Relaxed structures: Fd-3m ZnAl2O4(100) on I-4 ZnGa2Te4(100)

2 cells of ZnAl2O4(100) on 1 of ZnGa2Te4(100), with [011] along [010]; the film is strained by +4.9% and +3.7% in the plane and −4.2% along its normal. The learned potential PET-MAD placed the film on the substrate, for up to three pairs of terminations. DFT then relaxed up to 6 Å on each side of the interface, with the rest of the substrate held and the rest of the film rigid, and the same atoms of each slab alone.

The interface (36 Al, 16 Ga, 72 O, 32 Te and 26 Zn atoms), relaxed in r2SCAN+rVV10:
182
Lattice="5.9775 0 0 0 11.8225 0 0 0 56" pbc="T T F"
Te 4.536 7.309 6.761
Te 1.435 10.416 6.848
Ga 5.94 8.798 8.267
Zn 3.367 6.391 8.783
Ga 2.614 11.374 8.85
Te 1.415 1.615 9.853
Te 4.578 4.334 9.874
Te 1.5 7.566 10.114
Te 4.485 10.184 10.111
Zn 0.006 0.038 11.497
Ga 3.004 2.971 11.493
Ga 0.007 5.898 11.485
Te 4.397 7.489 12.884
Te 1.596 10.245 12.9
Te 4.569 1.577 13.088
Te 1.393 4.334 13.072
Ga 2.989 0 14.48
Zn 2.989 5.911 14.48
Ga 0 8.867 14.48
Te 1.409 1.577 15.873
Te 4.585 4.334 15.889
Te 1.58 7.489 16.076
Te 4.381 10.245 16.06
Zn 0 0 17.469
Ga 2.989 2.956 17.469
Ga 0 5.911 17.469
Te 4.397 7.489 18.862
Te 1.596 10.245 18.878
Te 1.393 4.334 19.049
Te 4.569 1.577 19.065
Ga 2.989 0 20.458
Zn 2.989 5.911 20.458
Ga 0 8.867 20.458
Te 1.409 1.577 21.85
Te 4.585 4.334 21.866
Te 4.381 10.245 22.038
Te 1.58 7.489 22.054
Zn 0 0 23.447
Ga 2.989 2.956 23.447
Ga 0 5.911 23.447
Te 4.397 7.489 24.839
Te 1.596 10.245 24.855
Te 4.569 1.577 25.042
Te 1.393 4.334 25.027
Ga 3.166 11.634 26.368
Zn 2.916 5.991 26.5
Ga 5.95 8.885 26.47
Te 1.446 1.459 27.501
Te 4.765 4.797 27.926
Te 4.529 10.31 28.077
Te 1.521 7.615 28.226
Ga 3.129 3.041 28.645
Zn 0.928 0.791 29.877
Ga 0.218 6.363 30.248
Te 4.496 1.417 30.366
Te 1.516 3.963 30.542
O 4.608 6.662 31.239
O 3.913 9.823 31.209
O 1.73 0.435 31.519
Al 3.067 5.882 31.526
O 1.591 6.884 31.559
Al 3.195 11.267 31.641
Zn 4.445 8.443 32.324
Zn 4.508 2.42 32.657
O 2.931 5.263 33.226
Al 1.442 0.791 33.364
Al 1.34 6.862 33.38
O 2.83 11.176 33.427
O 0.251 2.357 33.491
O 2.788 2.381 33.495
Al 1.555 3.902 33.515
O 0.368 5.28 33.468
O 0.148 8.336 33.496
O 2.731 8.315 33.523
O 0.314 11.159 33.499
Al 1.477 9.775 33.652
Zn 4.609 5.289 34.341
Zn 4.59 11.159 34.412
O 1.517 1.071 35.29
O 1.545 3.608 35.347
O 1.476 6.982 35.285
O 4.501 1.051 35.414
Al 0.036 2.327 35.385
Al 2.999 2.314 35.377
O 4.511 3.599 35.414
O 4.481 6.948 35.421
Al 2.987 8.212 35.374
Al 5.948 8.238 35.39
O 1.49 9.498 35.433
O 4.479 9.503 35.45
Zn 1.497 5.317 36.345
Zn 1.5 11.235 36.37
O 3.204 2.319 37.235
O 5.772 2.319 37.235
O 3.204 8.231 37.235
O 5.772 8.23 37.235
Al 4.488 0.842 37.305
Al 4.488 3.797 37.304
Al 4.488 6.753 37.305
Al 4.488 9.708 37.304
O 3.205 5.275 37.374
O 5.772 5.274 37.374
O 3.205 11.186 37.374
O 5.772 11.186 37.374
Zn 1.499 2.319 38.254
Zn 1.499 8.23 38.254
O 4.489 0.649 39.175
O 4.487 3.989 39.175
Al 0.005 5.274 39.236
Al 2.994 5.274 39.236
O 4.489 6.56 39.175
O 4.487 9.901 39.175
Al 0.005 11.186 39.236
Al 2.994 11.185 39.236
O 1.5 0.649 39.297
O 1.499 3.989 39.298
O 1.5 6.561 39.297
O 1.499 9.9 39.298
Zn 4.488 2.319 40.219
Zn 4.488 8.23 40.219
O 0.215 5.275 41.098
O 2.783 5.275 41.098
O 0.215 11.186 41.098
O 2.783 11.186 41.098
Al 1.5 0.841 41.167
O 0.216 2.319 41.237
O 2.783 2.319 41.237
Al 1.499 3.797 41.168
Al 1.5 6.752 41.167
O 0.216 8.23 41.237
O 2.783 8.23 41.237
Al 1.499 9.708 41.168
Zn 4.488 5.275 42.117
Zn 4.488 11.186 42.117
O 1.499 1.034 43.038
O 1.5 3.604 43.038
O 1.499 6.945 43.038
O 1.5 9.516 43.038
Al 0.005 2.319 43.099
Al 2.993 2.319 43.099
Al 0.005 8.23 43.099
Al 2.993 8.23 43.099
O 4.487 1.034 43.161
O 4.488 3.605 43.161
O 4.487 6.945 43.161
O 4.488 9.516 43.161
Zn 1.419 5.274 44.081
Zn 1.419 11.185 44.081
Al 4.489 0.835 45.027
O 3.201 2.338 44.96
O 5.768 2.324 44.978
Al 4.498 3.79 45.029
O 3.199 5.241 44.968
Al 4.489 6.746 45.027
O 3.201 8.25 44.96
O 5.768 8.235 44.978
Al 4.498 9.701 45.029
O 3.199 11.152 44.968
O 5.733 5.27 45.163
O 5.733 11.181 45.163
Zn 1.49 2.476 45.978
Zn 1.49 8.387 45.978
Al 2.882 5.264 46.738
Al 2.882 11.175 46.738
O 4.338 0.622 46.868
O 1.619 0.726 46.941
O 4.338 6.533 46.868
O 1.619 6.637 46.941
O 4.369 3.973 46.986
O 1.461 4.139 46.989
O 4.369 9.884 46.986
O 1.461 10.05 46.989
Al 5.897 5.258 47.142
Al 5.897 11.17 47.142
Zn 3.908 2.274 47.908
Zn 3.908 8.185 47.908
Al 1.406 0.991 48.703
Al 1.406 6.902 48.703
O 0.059 5.892 48.832
O 0.059 11.803 48.832
O 2.709 1.879 49.262
O 2.709 7.79 49.262

The strained slab of Fd-3m ZnAl2O4(100) alone (36 Al, 72 O and 18 Zn atoms), relaxed in r2SCAN+rVV10:
126
Lattice="5.9775 0 0 0 11.8225 0 0 0 32" pbc="T T F"
O 4.098 10.289 6.892
O 1.905 0.83 7.424
O 1.452 6.781 7.355
Al 3.04 11.414 7.504
O 4.448 6.986 7.696
Zn 4.52 8.971 8.1
Al 0.062 6.691 8.301
Al 2.841 6.775 8.317
Zn 4.524 3.151 8.89
Al 1.359 0.817 9.126
O 0.014 5.021 9.095
O 2.849 5.177 9.184
O 0.233 2.381 9.321
O 0.095 8.353 9.295
O 2.811 8.364 9.312
O 0.278 11.142 9.274
O 2.776 11.086 9.257
O 2.807 2.536 9.374
Al 1.511 3.959 9.466
Al 1.444 9.725 9.473
Zn 4.56 11.127 10.251
Zn 4.428 5.29 10.382
O 1.5 1.06 11.094
Al 2.959 2.279 11.235
Al 0.009 8.18 11.23
Al 2.927 8.186 11.221
O 1.472 9.497 11.248
O 4.481 1.031 11.267
Al 0.03 2.281 11.256
O 1.456 3.614 11.255
O 4.49 3.562 11.282
O 4.464 6.945 11.281
O 1.463 7.011 11.262
O 4.469 9.485 11.309
Zn 1.474 5.372 12.224
Zn 1.481 11.205 12.211
O 3.184 2.301 13.097
O 5.752 2.3 13.097
O 3.184 8.212 13.097
O 5.752 8.212 13.097
Al 4.468 0.823 13.167
Al 4.468 3.778 13.166
O 3.184 5.256 13.236
O 5.751 5.256 13.236
Al 4.468 6.734 13.167
Al 4.468 9.689 13.166
O 3.184 11.167 13.236
O 5.751 11.167 13.236
Zn 1.479 2.3 14.115
Zn 1.479 8.211 14.115
O 4.468 0.63 15.036
O 4.467 3.971 15.036
O 4.468 6.541 15.036
O 4.467 9.882 15.036
Al 2.973 5.255 15.098
Al 5.962 5.255 15.098
Al 2.973 11.167 15.098
Al 5.962 11.167 15.098
O 1.479 0.63 15.159
O 1.478 3.97 15.159
O 1.479 6.542 15.159
O 1.478 9.882 15.159
Zn 4.468 2.3 16.081
Zn 4.468 8.211 16.081
Al 1.479 0.822 17.029
Al 1.479 3.778 17.03
O 0.195 5.256 16.96
O 2.763 5.256 16.96
Al 1.479 6.734 17.029
Al 1.479 9.69 17.03
O 0.195 11.168 16.96
O 2.763 11.167 16.96
O 0.195 2.3 17.099
O 2.762 2.3 17.099
O 0.195 8.212 17.099
O 2.762 8.211 17.099
Zn 4.468 5.256 17.978
Zn 4.468 11.167 17.978
O 1.478 1.015 18.899
O 1.479 3.586 18.899
O 1.478 6.926 18.899
O 1.479 9.497 18.899
O 4.467 1.015 19.022
Al 2.973 2.3 18.961
Al 5.962 2.3 18.961
O 4.468 3.586 19.022
O 4.467 6.926 19.022
Al 2.973 8.211 18.961
Al 5.962 8.211 18.961
O 4.468 9.497 19.022
Zn 1.398 5.255 19.943
Zn 1.398 11.166 19.943
O 3.18 2.32 20.822
O 5.747 2.305 20.84
O 3.178 5.222 20.829
O 3.18 8.231 20.822
O 5.747 8.216 20.84
O 3.178 11.133 20.829
Al 4.469 0.816 20.888
Al 4.477 3.771 20.89
Al 4.469 6.727 20.888
Al 4.477 9.683 20.89
O 5.713 5.251 21.024
O 5.713 11.162 21.024
Zn 1.47 2.457 21.84
Zn 1.47 8.369 21.84
Al 2.861 5.245 22.6
Al 2.861 11.156 22.6
O 4.317 0.603 22.729
O 4.317 6.514 22.729
O 1.598 0.707 22.802
O 4.349 3.954 22.847
O 1.598 6.618 22.802
O 4.349 9.866 22.847
O 1.44 4.12 22.85
O 1.44 10.031 22.85
Al 5.877 5.239 23.003
Al 5.877 11.151 23.003
Zn 3.888 2.255 23.77
Zn 3.888 8.167 23.77
Al 1.385 0.972 24.565
Al 1.385 6.883 24.565
O 0.039 5.873 24.694
O 0.039 11.784 24.694
O 2.689 1.86 25.124
O 2.689 7.771 25.124

The interface (36 Al, 16 Ga, 72 O, 32 Te and 26 Zn atoms), relaxed in r2SCAN+rVV10:
182
Lattice="5.9775 0 0 0 11.8225 0 0 0 56" pbc="T T F"
Te 4.536 7.309 6.793
Te 1.435 10.416 6.881
Ga 5.94 8.798 8.299
Zn 3.367 6.391 8.816
Ga 2.614 11.374 8.883
Te 1.415 1.615 9.886
Te 4.578 4.334 9.906
Te 1.5 7.566 10.147
Te 4.485 10.184 10.144
Zn 0.006 0.038 11.529
Ga 3.004 2.971 11.526
Ga 0.007 5.898 11.518
Te 4.397 7.489 12.917
Te 1.596 10.245 12.933
Te 4.569 1.577 13.12
Te 1.393 4.334 13.104
Ga 2.989 0 14.513
Zn 2.989 5.911 14.513
Ga 0 8.867 14.513
Te 1.409 1.577 15.906
Te 4.585 4.334 15.921
Te 1.58 7.489 16.109
Te 4.381 10.245 16.093
Zn 0 0 17.502
Ga 2.989 2.956 17.502
Ga 0 5.911 17.502
Te 4.397 7.489 18.894
Te 1.596 10.245 18.91
Te 4.569 1.577 19.098
Te 1.393 4.334 19.082
Ga 2.989 0 20.49
Zn 2.989 5.911 20.49
Ga 0 8.867 20.49
Te 1.409 1.577 21.883
Te 4.585 4.334 21.899
Te 1.58 7.489 22.086
Te 4.381 10.245 22.071
Zn 0 0 23.479
Ga 2.989 2.956 23.479
Ga 0 5.911 23.479
Te 4.397 7.489 24.872
Te 1.596 10.245 24.888
Te 4.569 1.577 25.075
Te 1.393 4.334 25.059
Zn 3.006 5.94 26.489
Ga 0.026 8.825 26.467
Ga 2.979 11.797 26.499
Te 1.211 1.547 27.731
Te 4.794 4.341 27.708
Te 1.547 7.464 28.105
Te 4.477 10.245 28.076
Ga 2.92 3.073 29.056
Zn 5.966 0.116 29.728
Ga 0.11 5.671 29.7
Te 3.507 1.052 30.62
Te 2.681 5.13 30.666
O 5.665 4.337 31.137
O 5.787 7.109 31.062
O 0.168 10.29 31.113
O 0.558 1.398 31.391
Al 5.586 8.741 31.499
Al 5.401 2.68 31.553
Zn 0.283 5.701 32.431
Zn 0.382 11.669 32.473
O 4.633 8.752 33.068
O 4.666 2.854 33.252
Al 3.294 1.397 33.402
Al 3.258 4.307 33.384
O 2.178 8.757 33.352
O 2.168 2.845 33.507
O 4.537 5.846 33.486
O 1.966 5.896 33.541
Al 3.29 7.297 33.518
Al 3.337 10.195 33.536
O 2.083 11.632 33.507
O 4.609 11.623 33.496
Zn 0.425 2.836 34.336
Zn 0.492 8.749 34.382
O 3.361 1.136 35.298
O 3.327 4.551 35.299
O 3.346 7.101 35.345
O 0.351 1.151 35.403
O 0.326 4.527 35.408
Al 1.816 5.791 35.371
Al 4.806 5.788 35.353
O 0.322 7.1 35.417
O 0.356 10.407 35.411
O 3.362 10.403 35.358
Al 1.851 11.713 35.364
Al 4.838 11.712 35.35
Zn 3.325 2.845 36.295
Zn 3.334 8.747 36.398
O 1.623 5.797 37.219
O 5.033 5.797 37.219
O 1.623 11.708 37.219
O 5.033 11.708 37.219
Al 0.34 1.363 37.288
Al 0.34 4.319 37.289
Al 0.34 7.274 37.288
Al 0.34 10.23 37.289
O 1.623 2.841 37.358
O 5.034 2.841 37.358
O 1.623 8.752 37.358
O 5.034 8.752 37.358
Zn 3.328 5.796 38.237
Zn 3.328 11.708 38.237
O 0.339 1.556 39.158
Al 1.833 2.841 39.22
Al 4.823 2.841 39.22
O 0.34 4.127 39.158
O 0.339 7.467 39.158
Al 1.833 8.752 39.22
Al 4.823 8.752 39.22
O 0.34 10.038 39.158
O 3.328 1.555 39.281
O 3.328 4.127 39.281
O 3.328 7.467 39.281
O 3.328 10.038 39.281
Zn 0.34 5.797 40.202
Zn 0.34 11.708 40.202
O 2.044 2.841 41.082
O 4.612 2.841 41.082
O 2.044 8.753 41.082
O 4.612 8.752 41.082
Al 3.328 1.363 41.152
Al 3.328 4.319 41.151
O 2.045 5.797 41.221
O 4.612 5.796 41.221
Al 3.328 7.275 41.152
Al 3.328 10.23 41.151
O 2.045 11.708 41.221
O 4.612 11.708 41.221
Zn 0.34 2.841 42.1
Zn 0.34 8.752 42.1
O 3.329 1.171 43.021
O 3.328 4.511 43.021
O 3.329 7.082 43.021
O 3.328 10.423 43.021
O 0.34 1.171 43.144
O 0.339 4.511 43.144
Al 1.834 5.796 43.083
Al 4.822 5.796 43.083
O 0.34 7.082 43.144
O 0.339 10.422 43.144
Al 1.834 11.707 43.083
Al 4.822 11.707 43.083
Zn 3.321 2.84 44.029
Zn 3.321 8.751 44.029
Al 0.349 1.353 45.026
O 5.027 2.834 45.019
O 1.616 2.868 45.025
Al 0.328 4.323 45.025
O 1.633 5.796 44.96
O 5.027 5.798 44.956
Al 0.349 7.264 45.026
O 5.027 8.745 45.019
O 1.616 8.779 45.025
Al 0.328 10.234 45.025
O 1.633 11.708 44.96
O 5.027 11.709 44.956
Zn 3.342 -0.001 45.958
Zn 3.342 5.91 45.958
Al 4.791 2.79 46.839
Al 4.791 8.702 46.839
O 0.35 1.588 46.916
O 3.283 1.7 46.932
Al 1.831 2.845 46.855
O 0.306 4.052 46.891
O 0.35 7.499 46.916
O 3.283 7.611 46.932
Al 1.831 8.756 46.855
O 0.306 9.963 46.891
O 3.365 4.12 47.155
O 3.365 10.031 47.155
Zn 0.315 5.747 48.239
Zn 0.315 11.658 48.239
Al 3.275 5.202 48.645
Al 3.275 11.114 48.645
O 4.656 0.118 48.989
O 4.656 6.03 48.989
O 1.728 5.103 49.211
O 1.728 11.014 49.211

The strained slab of Fd-3m ZnAl2O4(100) alone (36 Al, 72 O and 18 Zn atoms), relaxed in r2SCAN+rVV10:
126
Lattice="5.9775 0 0 0 11.8225 0 0 0 32" pbc="T T F"
O 5.728 7.346 6.821
O 0.056 1.667 7.139
O 0.366 10.267 7.295
O 4.109 4.268 7.548
Zn 5.113 5.858 7.548
Al 5.661 8.809 7.633
Al 5.064 2.848 7.748
Zn 0.317 0.08 8.112
O 4.595 8.792 9.12
O 2.199 2.842 9.347
Al 3.27 4.381 9.335
O 4.665 2.672 9.448
O 2.095 5.845 9.434
O 2.147 8.773 9.37
O 4.526 11.713 9.441
O 4.578 5.95 9.469
Al 3.28 10.234 9.496
O 2.042 11.747 9.453
Al 3.283 1.386 9.615
Al 3.254 7.321 9.558
Zn 0.512 2.82 10.349
Zn 0.447 8.744 10.363
O 3.362 4.535 11.249
Al 1.823 5.778 11.291
Al 4.842 5.801 11.306
O 3.333 10.425 11.313
Al 1.806 11.698 11.34
Al 4.835 11.699 11.323
O 0.349 1.146 11.391
O 3.316 1.133 11.396
O 0.353 4.509 11.371
O 0.345 7.087 11.39
O 3.334 7.094 11.36
O 0.334 10.413 11.38
Zn 3.341 2.891 12.323
Zn 3.333 8.758 12.372
O 1.628 5.787 13.192
O 5.038 5.787 13.192
O 1.628 11.698 13.192
O 5.038 11.698 13.192
Al 0.344 1.353 13.261
O 1.628 2.831 13.331
O 5.038 2.831 13.331
Al 0.344 4.309 13.262
Al 0.344 7.264 13.261
O 1.628 8.742 13.331
O 5.038 8.742 13.331
Al 0.344 10.22 13.262
Zn 3.333 5.786 14.21
Zn 3.333 11.698 14.21
O 0.343 1.546 15.132
O 0.344 4.116 15.131
O 0.343 7.457 15.132
O 0.344 10.028 15.131
Al 1.838 2.831 15.193
Al 4.827 2.83 15.193
Al 1.838 8.742 15.193
Al 4.827 8.742 15.193
O 3.332 1.545 15.255
O 3.333 4.117 15.255
O 3.332 7.457 15.255
O 3.333 10.028 15.255
Zn 0.344 5.787 16.176
Zn 0.344 11.698 16.176
Al 3.333 1.353 17.125
O 2.049 2.831 17.055
O 4.617 2.831 17.055
Al 3.333 4.309 17.124
Al 3.333 7.265 17.125
O 2.049 8.742 17.055
O 4.617 8.742 17.055
Al 3.333 10.22 17.124
O 2.049 5.787 17.194
O 4.616 5.786 17.194
O 2.049 11.698 17.194
O 4.616 11.698 17.194
Zn 0.344 2.831 18.074
Zn 0.344 8.742 18.074
O 3.333 1.161 18.994
O 3.332 4.501 18.995
O 3.333 7.072 18.994
O 3.332 10.412 18.995
O 0.344 1.161 19.118
O 0.343 4.501 19.118
Al 1.838 5.786 19.056
Al 4.827 5.786 19.056
O 0.344 7.072 19.118
O 0.343 10.412 19.118
Al 1.838 11.697 19.056
Al 4.827 11.697 19.056
Zn 3.325 2.83 20.003
Zn 3.325 8.741 20.003
O 1.638 5.786 20.934
O 5.031 5.787 20.929
O 1.638 11.697 20.934
O 5.031 11.699 20.929
Al 0.353 1.343 20.999
O 5.031 2.824 20.992
O 1.621 2.858 20.998
Al 0.332 4.313 20.999
Al 0.353 7.254 20.999
O 5.031 8.735 20.992
O 1.621 8.769 20.998
Al 0.332 10.224 20.999
Zn 3.346 5.9 21.931
Zn 3.346 11.811 21.931
Al 1.836 2.834 22.828
Al 4.796 2.78 22.812
Al 1.836 8.746 22.828
Al 4.796 8.691 22.812
O 0.354 1.578 22.889
O 3.288 1.689 22.905
O 0.31 4.042 22.864
O 0.354 7.489 22.889
O 3.288 7.601 22.905
O 0.31 9.953 22.864
O 3.37 4.109 23.128
O 3.37 10.021 23.128
Zn 0.319 5.737 24.213
Zn 0.319 11.648 24.213
Al 3.279 5.192 24.619
Al 3.279 11.104 24.619
O 4.661 0.108 24.962
O 4.661 6.019 24.962
O 1.732 5.093 25.184
O 1.732 11.004 25.184
